Relaxed structures from a DFT study of the fcc Ir(001) / 6.8 O atoms per nm² / fcc Ir(001) junction

They can include metastable forms and reference structures, such as a clean host or a free molecule. Learned potentials proposed many of the starting structures, and made any amorphous part.

The stack (78 Ir and 4 O atoms), relaxed in r2SCAN under constraints:
82
Lattice="7.69 0 0 0 7.69 0 0 0 31" pbc="T T F"
Ir 1.922 0 6.5
Ir 5.767 0 6.5
Ir 0 1.922 6.5
Ir 3.845 1.922 6.5
Ir 1.922 3.845 6.5
Ir 5.767 3.845 6.5
Ir 0 5.767 6.5
Ir 3.845 5.767 6.5
Ir 0 0 8.422
Ir 3.845 0 8.422
Ir 1.922 1.922 8.422
Ir 5.767 1.922 8.422
Ir 0 3.845 8.422
Ir 3.845 3.845 8.422
Ir 1.922 5.767 8.422
Ir 5.767 5.767 8.422
Ir 1.921 0.005 10.345
Ir 3.841 1.939 10.35
Ir 7.681 1.918 10.329
Ir 5.763 3.844 10.344
Ir 1.929 3.865 10.337
Ir 3.857 5.761 10.343
Ir 7.682 5.769 10.334
Ir 5.759 7.677 10.33
Ir 3.908 0.12 12.211
Ir 1.91 1.952 12.203
Ir 7.684 7.685 12.237
Ir 5.747 1.922 12.304
Ir 3.849 3.843 12.3
Ir 7.661 3.84 12.28
Ir 5.755 5.732 12.306
Ir 1.805 5.751 12.274
O 2.782 6.945 13.56
Ir 7.678 1.915 14.068
Ir 1.865 3.854 14.102
Ir 5.884 7.563 14.126
Ir 5.802 3.774 14.252
Ir 0.018 5.664 14.331
Ir 3.95 5.614 14.475
O 1.218 0.673 15.008
O 4.611 0.947 15.126
O 3.044 2.614 15.07
Ir 0.11 3.688 16.228
Ir 5.919 1.86 16.317
Ir 1.999 5.571 16.311
Ir 5.855 5.63 16.294
Ir 0.024 7.44 16.315
Ir 4.033 3.759 16.356
Ir 2 1.717 16.493
Ir 3.82 7.439 16.459
Ir 5.858 3.679 18.246
Ir 0.082 5.591 18.24
Ir 0.065 1.768 18.265
Ir 3.942 1.754 18.273
Ir 1.99 3.675 18.266
Ir 3.917 5.582 18.283
Ir 2 7.489 18.286
Ir 5.865 7.522 18.256
Ir 2.006 1.756 20.19
Ir 5.845 1.751 20.199
Ir 0.081 3.682 20.198
Ir 3.926 3.666 20.214
Ir 2.001 5.594 20.222
Ir 5.844 5.593 20.201
Ir 0.064 7.517 20.188
Ir 3.921 7.516 20.212
Ir 0.078 1.751 22.119
Ir 3.923 1.751 22.119
Ir 2.001 3.674 22.119
Ir 5.846 3.674 22.119
Ir 0.078 5.596 22.119
Ir 3.923 5.596 22.119
Ir 2.001 7.519 22.119
Ir 5.846 7.519 22.119
Ir 2.001 1.751 24.041
Ir 5.846 1.751 24.041
Ir 0.078 3.674 24.041
Ir 3.923 3.674 24.041
Ir 2.001 5.596 24.041
Ir 5.846 5.596 24.041
Ir 0.078 7.519 24.041
Ir 3.923 7.519 24.041

The stack (79 Ir and 4 O atoms), relaxed in r2SCAN under constraints:
83
Lattice="7.69 0 0 0 7.69 0 0 0 31" pbc="T T F"
Ir 1.922 0 6.5
Ir 5.767 0 6.5
Ir 0 1.922 6.5
Ir 3.845 1.922 6.5
Ir 1.922 3.845 6.5
Ir 5.767 3.845 6.5
Ir 0 5.767 6.5
Ir 3.845 5.767 6.5
Ir 0 0 8.422
Ir 3.845 0 8.422
Ir 1.922 1.922 8.422
Ir 5.767 1.922 8.422
Ir 0 3.845 8.422
Ir 3.845 3.845 8.422
Ir 1.922 5.767 8.422
Ir 5.767 5.767 8.422
Ir 1.928 0.004 10.347
Ir 0.004 1.926 10.333
Ir 3.845 1.915 10.338
Ir 1.923 3.844 10.332
Ir 5.771 3.84 10.343
Ir 0.004 5.774 10.349
Ir 3.841 5.767 10.335
Ir 5.762 7.686 10.319
Ir 5.777 1.879 12.245
Ir 7.683 0.018 12.272
Ir 1.917 1.93 12.303
Ir 0.026 3.856 12.274
Ir 3.808 3.853 12.253
Ir 1.948 5.774 12.304
Ir 5.773 5.777 12.275
Ir 3.851 7.679 12.284
Ir 5.719 3.782 13.963
Ir 0.116 5.912 14.149
Ir 3.761 1.823 14.198
Ir 0.078 2.07 14.205
Ir 5.678 7.591 14.195
Ir 1.904 0.03 14.27
Ir 1.954 3.868 14.347
Ir 3.854 5.703 14.313
O 6.605 1.113 15.439
O 6.719 4.769 15.355
O 4.932 2.796 15.469
Ir 3.734 7.622 16.12
Ir 1.984 1.915 16.291
Ir 1.911 5.771 16.279
Ir 0.181 3.716 16.521
Ir 3.793 3.985 16.511
Ir 5.657 5.931 16.517
Ir 0.098 7.65 16.489
O 4.929 1.111 17.164
Ir 1.998 0.046 18.312
Ir 0.059 5.78 18.327
Ir 5.938 0.002 18.436
Ir 0.079 1.957 18.382
Ir 3.816 2.097 18.426
Ir 1.96 3.917 18.394
Ir 5.829 3.91 18.355
Ir 3.872 5.839 18.382
Ir 0.079 0.058 20.315
Ir 3.897 0.061 20.302
Ir 1.987 1.967 20.32
Ir 5.83 1.991 20.285
Ir 0.049 3.894 20.303
Ir 3.912 3.917 20.32
Ir 1.974 5.828 20.296
Ir 5.821 5.827 20.313
Ir 1.98 0.056 22.225
Ir 5.825 0.056 22.225
Ir 0.057 1.978 22.225
Ir 3.902 1.978 22.225
Ir 1.98 3.901 22.225
Ir 5.825 3.901 22.225
Ir 0.057 5.823 22.225
Ir 3.902 5.823 22.225
Ir 0.057 0.056 24.147
Ir 3.902 0.056 24.147
Ir 1.98 1.978 24.147
Ir 5.825 1.978 24.147
Ir 0.057 3.901 24.147
Ir 3.902 3.901 24.147
Ir 1.98 5.823 24.147
Ir 5.825 5.823 24.147

The stack (77 Ir and 4 O atoms), relaxed in r2SCAN under constraints:
81
Lattice="7.69 0 0 0 7.69 0 0 0 31" pbc="T T F"
Ir 1.922 0 6.5
Ir 5.767 0 6.5
Ir 0 1.922 6.5
Ir 3.845 1.922 6.5
Ir 1.922 3.845 6.5
Ir 5.767 3.845 6.5
Ir 0 5.767 6.5
Ir 3.845 5.767 6.5
Ir 0 0 8.422
Ir 3.845 0 8.422
Ir 1.922 1.922 8.422
Ir 5.767 1.922 8.422
Ir 0 3.845 8.422
Ir 3.845 3.845 8.422
Ir 1.922 5.767 8.422
Ir 5.767 5.767 8.422
Ir 0.003 1.926 10.344
Ir 3.837 1.907 10.332
Ir 1.925 3.848 10.34
Ir 5.761 3.843 10.341
Ir 7.675 5.761 10.332
Ir 1.92 7.684 10.34
Ir 5.773 0.006 10.362
Ir 3.844 5.767 10.35
Ir 5.66 1.987 12.232
Ir 0.064 7.582 12.232
Ir 3.736 0.053 12.267
Ir 1.901 1.943 12.285
Ir 0.021 3.823 12.285
Ir 3.832 3.858 12.299
Ir 5.821 5.658 12.268
Ir 1.936 5.754 12.3
O 6.568 0.799 13.52
O 4.741 6.664 13.546
Ir 1.921 0.025 14.242
Ir 3.758 1.998 14.181
Ir 5.794 3.842 14.243
Ir 2.016 3.941 14.231
Ir 0.073 5.682 14.182
Ir 0.14 2.063 14.364
O 4.747 0.78 15.357
O 6.544 6.667 15.362
Ir 4.545 6.474 15.525
Ir 2.008 2.011 16.211
Ir 0.09 3.932 16.21
Ir 3.944 3.954 16.155
Ir 2.03 5.867 16.158
Ir 0.14 0.132 16.31
Ir 5.899 2.065 16.311
Ir 3.978 5.902 18.035
Ir 2.054 0.115 18.084
Ir 5.874 0.109 18.15
Ir 0.111 2.035 18.135
Ir 3.939 2.044 18.115
Ir 2.02 3.943 18.11
Ir 5.881 3.98 18.083
Ir 0.12 5.862 18.116
Ir 0.116 0.103 20.041
Ir 3.948 0.108 20.006
Ir 2.033 2.036 20.041
Ir 5.868 2.039 20.041
Ir 0.111 3.956 20.04
Ir 3.955 3.964 20.021
Ir 2.04 5.879 20.021
Ir 5.873 5.872 20.007
Ir 2.031 0.11 21.945
Ir 5.876 0.11 21.945
Ir 0.109 2.033 21.945
Ir 3.954 2.033 21.945
Ir 2.031 3.955 21.945
Ir 5.876 3.955 21.945
Ir 0.109 5.878 21.945
Ir 3.954 5.878 21.945
Ir 0.109 0.11 23.867
Ir 3.954 0.11 23.867
Ir 2.031 2.033 23.867
Ir 5.876 2.033 23.867
Ir 0.109 3.955 23.867
Ir 3.954 3.955 23.867
Ir 2.031 5.878 23.867
Ir 5.876 5.878 23.867

One of the parted halves (32 Ir and 2 O atoms), relaxed in r2SCAN with the first 16 atoms held:
34
Lattice="7.69 0 0 0 7.69 0 0 0 31" pbc="T T F"
Ir 1.922 0 6.5
Ir 5.767 0 6.5
Ir 0 1.922 6.5
Ir 3.845 1.922 6.5
Ir 1.922 3.845 6.5
Ir 5.767 3.845 6.5
Ir 0 5.767 6.5
Ir 3.845 5.767 6.5
Ir 0 0 8.422
Ir 3.845 0 8.422
Ir 1.922 1.922 8.422
Ir 5.767 1.922 8.422
Ir 0 3.845 8.422
Ir 3.845 3.845 8.422
Ir 1.922 5.767 8.422
Ir 5.767 5.767 8.422
Ir 7.68 1.911 10.345
Ir 1.923 3.844 10.325
Ir 3.855 5.777 10.344
Ir 5.769 7.689 10.346
Ir 1.923 -0.001 10.36
Ir 3.809 1.959 10.357
Ir 5.767 3.844 10.358
Ir 0.036 5.73 10.357
Ir 3.862 0.032 12.158
Ir 5.733 1.906 12.158
Ir 5.801 5.781 12.158
Ir 7.674 7.655 12.159
Ir 1.957 1.832 12.287
Ir 3.934 3.807 12.287
Ir 7.603 3.879 12.285
Ir 1.888 5.854 12.286
O 0.933 2.855 13.519
O 2.911 4.831 13.519

One of the parted halves (47 Ir and 2 O atoms), relaxed in r2SCAN with the first 16 atoms held:
49
Lattice="7.69 0 0 0 7.69 0 0 0 31" pbc="T T F"
Ir 1.923 0 22.145
Ir 5.768 0 22.145
Ir 0.001 1.922 22.145
Ir 3.846 1.922 22.145
Ir 1.923 3.845 22.145
Ir 5.768 3.845 22.145
Ir 0.001 5.767 22.145
Ir 3.846 5.767 22.145
Ir 0.001 0 24.067
Ir 3.846 0 24.067
Ir 1.923 1.922 24.067
Ir 5.768 1.922 24.067
Ir 0.001 3.845 24.067
Ir 3.846 3.845 24.067
Ir 1.923 5.767 24.067
Ir 5.768 5.767 24.067
O 0.714 0.776 13.253
O 4.997 5.059 13.252
Ir 7.675 2.004 14.472
Ir 5.834 3.798 14.492
Ir 3.764 5.782 14.47
Ir 1.975 7.624 14.49
Ir 3.804 1.965 14.585
Ir 1.922 3.849 14.595
Ir 0.059 5.71 14.602
Ir 5.788 1.889 16.318
Ir 3.882 7.67 16.317
Ir 1.933 1.91 16.407
Ir 3.858 3.834 16.409
Ir 7.664 3.846 16.399
Ir 1.923 5.795 16.399
Ir 5.774 5.801 16.384
Ir 7.658 7.684 16.385
Ir 1.923 -0.001 18.305
Ir 5.768 0.001 18.285
Ir 0 1.927 18.285
Ir 3.852 1.915 18.278
Ir 1.921 3.848 18.292
Ir 5.769 3.844 18.304
Ir 3.841 5.769 18.285
Ir 7.674 5.785 18.316
Ir 0.008 0.001 20.229
Ir 3.841 0.007 20.223
Ir 1.923 1.924 20.236
Ir 5.763 1.927 20.223
Ir 0.006 3.848 20.237
Ir 3.844 3.844 20.235
Ir 1.922 5.762 20.238
Ir 5.767 5.76 20.229

One of the parted halves (32 Ir and 3 O atoms), relaxed in r2SCAN with the first 16 atoms held:
35
Lattice="7.69 0 0 0 7.69 0 0 0 31" pbc="T T F"
Ir 1.922 0 6.5
Ir 5.767 0 6.5
Ir 0 1.922 6.5
Ir 3.845 1.922 6.5
Ir 1.922 3.845 6.5
Ir 5.767 3.845 6.5
Ir 0 5.767 6.5
Ir 3.845 5.767 6.5
Ir 0 0 8.422
Ir 3.845 0 8.422
Ir 1.922 1.922 8.422
Ir 5.767 1.922 8.422
Ir 0 3.845 8.422
Ir 3.845 3.845 8.422
Ir 1.922 5.767 8.422
Ir 5.767 5.767 8.422
Ir 5.772 0.009 10.333
Ir 7.684 1.914 10.334
Ir 1.919 3.843 10.314
Ir 3.847 5.769 10.314
Ir 3.82 1.936 10.367
Ir 5.754 3.869 10.365
Ir 0.012 5.743 10.365
Ir 1.946 7.677 10.367
Ir 5.755 1.935 12.142
Ir 0.01 7.678 12.142
Ir 3.809 0.081 12.272
Ir 1.956 1.842 12.271
Ir 3.904 3.784 12.27
Ir 7.607 3.882 12.272
Ir 5.846 5.732 12.271
Ir 1.861 5.829 12.27
O 0.934 2.859 13.522
O 2.882 4.806 13.499
O 4.831 6.754 13.523

One of the parted halves (47 Ir and 1 O atoms), relaxed in r2SCAN with the first 16 atoms held:
48
Lattice="7.69 0 0 0 7.69 0 0 0 31" pbc="T T F"
Ir 1.923 0 22.145
Ir 5.768 0 22.145
Ir 0.001 1.922 22.145
Ir 3.846 1.922 22.145
Ir 1.923 3.845 22.145
Ir 5.768 3.845 22.145
Ir 0.001 5.767 22.145
Ir 3.846 5.767 22.145
Ir 0.001 0 24.067
Ir 3.846 0 24.067
Ir 1.923 1.922 24.067
Ir 5.768 1.922 24.067
Ir 0.001 3.845 24.067
Ir 3.846 3.845 24.067
Ir 1.923 5.767 24.067
Ir 5.768 5.767 24.067
O 0.754 6.875 13.251
Ir 1.976 0.075 14.473
Ir 7.66 5.675 14.47
Ir 0.019 2.009 14.586
Ir 3.8 1.972 14.59
Ir 1.919 3.846 14.584
Ir 5.761 3.848 14.594
Ir 3.813 5.704 14.579
Ir 5.757 1.879 16.348
Ir 5.786 5.82 16.332
Ir 3.868 7.689 16.327
Ir 7.652 0.016 16.365
Ir 1.915 1.888 16.4
Ir 3.861 3.846 16.412
Ir 7.677 3.852 16.403
Ir 1.93 5.781 16.399
Ir 0.001 1.903 18.306
Ir 3.843 1.919 18.296
Ir 1.917 3.847 18.297
Ir 5.771 3.843 18.308
Ir 0.002 5.765 18.283
Ir 3.843 5.773 18.289
Ir 1.924 7.687 18.3
Ir 5.773 7.682 18.277
Ir 0.008 0.001 20.229
Ir 3.843 -0.001 20.227
Ir 1.926 1.927 20.239
Ir 5.765 1.929 20.225
Ir 0 3.84 20.236
Ir 3.844 3.845 20.237
Ir 1.923 5.766 20.238
Ir 5.763 5.759 20.222

One of the parted halves (39 Ir and 2 O atoms), relaxed in r2SCAN with the first 16 atoms held:
41
Lattice="7.69 0 0 0 7.69 0 0 0 31" pbc="T T F"
Ir 1.922 0 6.5
Ir 5.767 0 6.5
Ir 0 1.922 6.5
Ir 3.845 1.922 6.5
Ir 1.922 3.845 6.5
Ir 5.767 3.845 6.5
Ir 0 5.767 6.5
Ir 3.845 5.767 6.5
Ir 0 0 8.422
Ir 3.845 0 8.422
Ir 1.922 1.922 8.422
Ir 5.767 1.922 8.422
Ir 0 3.845 8.422
Ir 3.845 3.845 8.422
Ir 1.922 5.767 8.422
Ir 5.767 5.767 8.422
Ir 1.921 0 10.33
Ir 3.842 1.925 10.347
Ir 1.922 3.844 10.34
Ir 5.766 3.844 10.331
Ir 0.002 5.764 10.347
Ir 3.861 5.785 10.326
Ir 5.767 0 10.353
Ir 7.685 1.918 10.355
Ir 1.91 1.909 12.248
Ir 7.678 3.833 12.249
Ir 1.92 5.796 12.25
Ir 5.743 1.887 12.334
Ir 3.874 3.841 12.25
Ir 5.762 5.805 12.277
Ir 3.882 7.685 12.276
Ir 7.653 7.665 12.334
Ir 3.783 5.706 14.04
Ir 0.037 1.959 14.057
Ir 1.921 3.845 14.05
Ir 3.861 2.006 14.177
Ir 5.7 3.798 14.155
Ir 0.082 5.784 14.176
Ir 1.876 7.622 14.154
O 3.115 0.789 15.398
O 6.556 5.039 15.398

One of the parted halves (40 Ir and 2 O atoms), relaxed in r2SCAN with the first 16 atoms held:
42
Lattice="7.69 0 0 0 7.69 0 0 0 31" pbc="T T F"
Ir 1.923 0 22.145
Ir 5.768 0 22.145
Ir 0.001 1.922 22.145
Ir 3.846 1.922 22.145
Ir 1.923 3.845 22.145
Ir 5.768 3.845 22.145
Ir 0.001 5.767 22.145
Ir 3.846 5.767 22.145
Ir 0.001 0 24.067
Ir 3.846 0 24.067
Ir 1.923 1.922 24.067
Ir 5.768 1.922 24.067
Ir 0.001 3.845 24.067
Ir 3.846 3.845 24.067
Ir 1.923 5.767 24.067
Ir 5.768 5.767 24.067
O 4.806 0.962 15.114
O 4.807 4.809 15.115
Ir 5.863 1.944 16.364
Ir 3.753 3.824 16.364
Ir 5.863 5.79 16.364
Ir 3.753 7.668 16.364
Ir 1.896 1.94 16.497
Ir 0.029 3.828 16.496
Ir 1.896 5.784 16.496
Ir 0.028 7.673 16.496
Ir 1.943 0.011 18.294
Ir 7.672 1.912 18.294
Ir 3.844 1.955 18.268
Ir 5.771 3.812 18.268
Ir 1.943 3.856 18.294
Ir 3.844 5.8 18.268
Ir 7.672 5.757 18.294
Ir 5.771 7.657 18.269
Ir 7.681 0.002 20.234
Ir 1.934 1.92 20.234
Ir 5.762 1.929 20.218
Ir 3.852 3.838 20.218
Ir 7.681 3.847 20.234
Ir 1.933 5.765 20.234
Ir 5.762 5.774 20.218
Ir 3.852 7.683 20.218

One of the parted halves (32 Ir and 2 O atoms), relaxed in r2SCAN with the first 16 atoms held:
34
Lattice="7.69 0 0 0 7.69 0 0 0 31" pbc="T T F"
Ir 1.922 0 6.5
Ir 5.767 0 6.5
Ir 0 1.922 6.5
Ir 3.845 1.922 6.5
Ir 1.922 3.845 6.5
Ir 5.767 3.845 6.5
Ir 0 5.767 6.5
Ir 3.845 5.767 6.5
Ir 0 0 8.422
Ir 3.845 0 8.422
Ir 1.922 1.922 8.422
Ir 5.767 1.922 8.422
Ir 0 3.845 8.422
Ir 3.845 3.845 8.422
Ir 1.922 5.767 8.422
Ir 5.767 5.767 8.422
Ir 0.015 1.9 10.345
Ir 3.86 1.9 10.345
Ir 1.908 3.868 10.346
Ir 5.753 3.868 10.345
Ir 1.959 0.002 10.353
Ir 5.804 0.001 10.353
Ir 3.809 5.767 10.354
Ir 7.654 5.767 10.354
Ir 1.946 1.949 12.157
Ir 5.791 1.95 12.157
Ir 3.821 3.818 12.157
Ir 7.666 3.818 12.157
Ir 3.833 0.089 12.285
Ir 7.678 0.09 12.285
Ir 1.934 5.68 12.285
Ir 5.779 5.679 12.285
O 0.956 6.724 13.543
O 4.802 6.726 13.543

One of the parted halves (47 Ir and 2 O atoms), relaxed in r2SCAN with the first 16 atoms held:
49
Lattice="7.69 0 0 0 7.69 0 0 0 31" pbc="T T F"
Ir 1.923 0 22.145
Ir 5.768 0 22.145
Ir 0.001 1.922 22.145
Ir 3.846 1.922 22.145
Ir 1.923 3.845 22.145
Ir 5.768 3.845 22.145
Ir 0.001 5.767 22.145
Ir 3.846 5.767 22.145
Ir 0.001 0 24.067
Ir 3.846 0 24.067
Ir 1.923 1.922 24.067
Ir 5.768 1.922 24.067
Ir 0.001 3.845 24.067
Ir 3.846 3.845 24.067
Ir 1.923 5.767 24.067
Ir 5.768 5.767 24.067
O 3.134 0.772 13.252
O 6.544 5.051 13.252
Ir 3.861 2.003 14.471
Ir 5.701 3.794 14.491
Ir 0.082 5.781 14.471
Ir 1.873 7.623 14.49
Ir 0.044 1.963 14.585
Ir 1.927 3.845 14.595
Ir 3.789 5.708 14.602
Ir 5.748 1.887 16.317
Ir 7.656 7.668 16.318
Ir 1.913 1.909 16.409
Ir 3.872 3.845 16.399
Ir 7.678 3.833 16.408
Ir 1.922 5.794 16.398
Ir 5.763 5.8 16.384
Ir 3.879 7.682 16.385
Ir 5.768 0 18.286
Ir 3.846 1.926 18.285
Ir 7.683 1.914 18.278
Ir 1.925 3.847 18.292
Ir 5.767 3.843 18.304
Ir 0.005 5.768 18.286
Ir 3.863 5.784 18.316
Ir 1.923 7.688 18.305
Ir 0.005 0.006 20.223
Ir 3.838 0 20.229
Ir 1.923 1.923 20.236
Ir 5.773 1.927 20.224
Ir 0.003 3.843 20.235
Ir 3.84 3.848 20.237
Ir 1.924 5.762 20.238
Ir 5.77 5.759 20.229

One of the parted halves (39 Ir and 2 O atoms), relaxed in r2SCAN with the first 16 atoms held:
41
Lattice="7.69 0 0 0 7.69 0 0 0 31" pbc="T T F"
Ir 1.922 0 6.5
Ir 5.767 0 6.5
Ir 0 1.922 6.5
Ir 3.845 1.922 6.5
Ir 1.922 3.845 6.5
Ir 5.767 3.845 6.5
Ir 0 5.767 6.5
Ir 3.845 5.767 6.5
Ir 0 0 8.422
Ir 3.845 0 8.422
Ir 1.922 1.922 8.422
Ir 5.767 1.922 8.422
Ir 0 3.845 8.422
Ir 3.845 3.845 8.422
Ir 1.922 5.767 8.422
Ir 5.767 5.767 8.422
Ir 1.916 0 10.321
Ir 3.846 1.924 10.333
Ir 3.865 5.769 10.326
Ir 5.769 7.682 10.336
Ir 7.687 1.923 10.356
Ir 1.927 3.849 10.353
Ir 5.763 3.844 10.351
Ir 0.002 5.767 10.361
Ir 3.875 0.002 12.201
Ir 1.928 1.916 12.24
Ir 1.913 5.774 12.244
Ir 5.767 1.897 12.317
Ir 7.684 3.835 12.271
Ir 3.871 3.857 12.324
Ir 5.759 5.799 12.295
Ir 7.649 7.667 12.319
Ir 1.881 0.001 14.107
Ir 3.87 1.831 14.116
Ir 0.052 1.944 14.061
Ir 1.954 3.841 14.071
Ir 3.796 5.851 14.083
Ir 5.691 3.758 14.194
Ir 0.096 5.789 14.177
O 3.614 0.058 15.14
O 6.628 4.956 15.396

One of the parted halves (40 Ir and 2 O atoms), relaxed in r2SCAN with the first 16 atoms held:
42
Lattice="7.69 0 0 0 7.69 0 0 0 31" pbc="T T F"
Ir 1.923 0 22.145
Ir 5.768 0 22.145
Ir 0.001 1.922 22.145
Ir 3.846 1.922 22.145
Ir 1.923 3.845 22.145
Ir 5.768 3.845 22.145
Ir 0.001 5.767 22.145
Ir 3.846 5.767 22.145
Ir 0.001 0 24.067
Ir 3.846 0 24.067
Ir 1.923 1.922 24.067
Ir 5.768 1.922 24.067
Ir 0.001 3.845 24.067
Ir 3.846 3.845 24.067
Ir 1.923 5.767 24.067
Ir 5.768 5.767 24.067
O 4.767 0.999 15.137
O 6.766 6.693 15.137
Ir 0.088 0.044 16.368
Ir 5.811 2.012 16.367
Ir 5.723 5.679 16.367
Ir 3.756 7.646 16.368
Ir 1.897 1.94 16.494
Ir 0.018 3.82 16.494
Ir 3.826 3.871 16.494
Ir 1.947 5.75 16.494
Ir 1.922 0 18.275
Ir 5.767 0 18.285
Ir 3.837 1.931 18.282
Ir 7.659 1.892 18.278
Ir 1.922 3.845 18.297
Ir 5.767 3.845 18.274
Ir 0.008 5.759 18.282
Ir 3.876 5.798 18.278
Ir 7.68 0.002 20.221
Ir 1.93 1.919 20.23
Ir 5.77 1.911 20.221
Ir 3.85 3.836 20.23
Ir 7.685 3.853 20.23
Ir 1.915 5.772 20.23
Ir 5.765 5.778 20.221
Ir 3.856 7.688 20.221

One of the parted halves (39 Ir and 1 O atoms), relaxed in r2SCAN with the first 16 atoms held:
40
Lattice="7.69 0 0 0 7.69 0 0 0 31" pbc="T T F"
Ir 1.922 0 6.5
Ir 5.767 0 6.5
Ir 0 1.922 6.5
Ir 3.845 1.922 6.5
Ir 1.922 3.845 6.5
Ir 5.767 3.845 6.5
Ir 0 5.767 6.5
Ir 3.845 5.767 6.5
Ir 0 0 8.422
Ir 3.845 0 8.422
Ir 1.922 1.922 8.422
Ir 5.767 1.922 8.422
Ir 0 3.845 8.422
Ir 3.845 3.845 8.422
Ir 1.922 5.767 8.422
Ir 5.767 5.767 8.422
Ir 1.922 0.001 10.339
Ir 0.004 1.917 10.347
Ir 1.928 3.839 10.335
Ir 5.766 3.846 10.325
Ir 0.002 5.766 10.338
Ir 3.843 5.785 10.333
Ir 5.762 0.006 10.358
Ir 3.843 1.925 10.354
Ir 3.86 3.835 12.248
Ir 7.675 3.841 12.244
Ir 1.915 1.908 12.259
Ir 5.748 1.865 12.322
Ir 1.928 5.802 12.253
Ir 5.776 5.816 12.311
Ir 3.886 7.673 12.297
Ir 7.663 7.688 12.332
Ir 5.774 3.844 14.046
Ir 0.029 1.981 14.066
Ir 1.925 3.842 14.063
Ir 0.04 5.717 14.056
Ir 3.824 5.681 14.059
Ir 3.879 2.017 14.18
Ir 1.871 7.612 14.175
O 3.076 0.827 15.398

One of the parted halves (40 Ir and 3 O atoms), relaxed in r2SCAN with the first 16 atoms held:
43
Lattice="7.69 0 0 0 7.69 0 0 0 31" pbc="T T F"
Ir 1.923 0 22.145
Ir 5.768 0 22.145
Ir 0.001 1.922 22.145
Ir 3.846 1.922 22.145
Ir 1.923 3.845 22.145
Ir 5.768 3.845 22.145
Ir 0.001 5.767 22.145
Ir 3.846 5.767 22.145
Ir 0.001 0 24.067
Ir 3.846 0 24.067
Ir 1.923 1.922 24.067
Ir 5.768 1.922 24.067
Ir 0.001 3.845 24.067
Ir 3.846 3.845 24.067
Ir 1.923 5.767 24.067
Ir 5.768 5.767 24.067
O 2.849 2.919 15.13
O 6.765 6.694 15.131
O 4.807 0.962 15.154
Ir 0.078 0.041 16.384
Ir 1.845 1.883 16.384
Ir 5.833 1.989 16.379
Ir 3.884 3.924 16.384
Ir 5.729 5.689 16.384
Ir 3.781 7.625 16.379
Ir 7.682 3.836 16.507
Ir 1.931 5.778 16.507
Ir 1.932 0.022 18.27
Ir 3.844 1.925 18.304
Ir 7.681 1.902 18.27
Ir 5.746 3.837 18.269
Ir 1.915 3.854 18.297
Ir 0.008 5.76 18.297
Ir 3.867 5.778 18.269
Ir 5.769 7.689 18.304
Ir 3.853 0.009 20.226
Ir 7.681 0.003 20.224
Ir 1.932 1.92 20.223
Ir 5.761 1.915 20.226
Ir 0.004 3.849 20.231
Ir 3.849 3.836 20.224
Ir 1.92 5.764 20.231
Ir 5.764 5.777 20.224
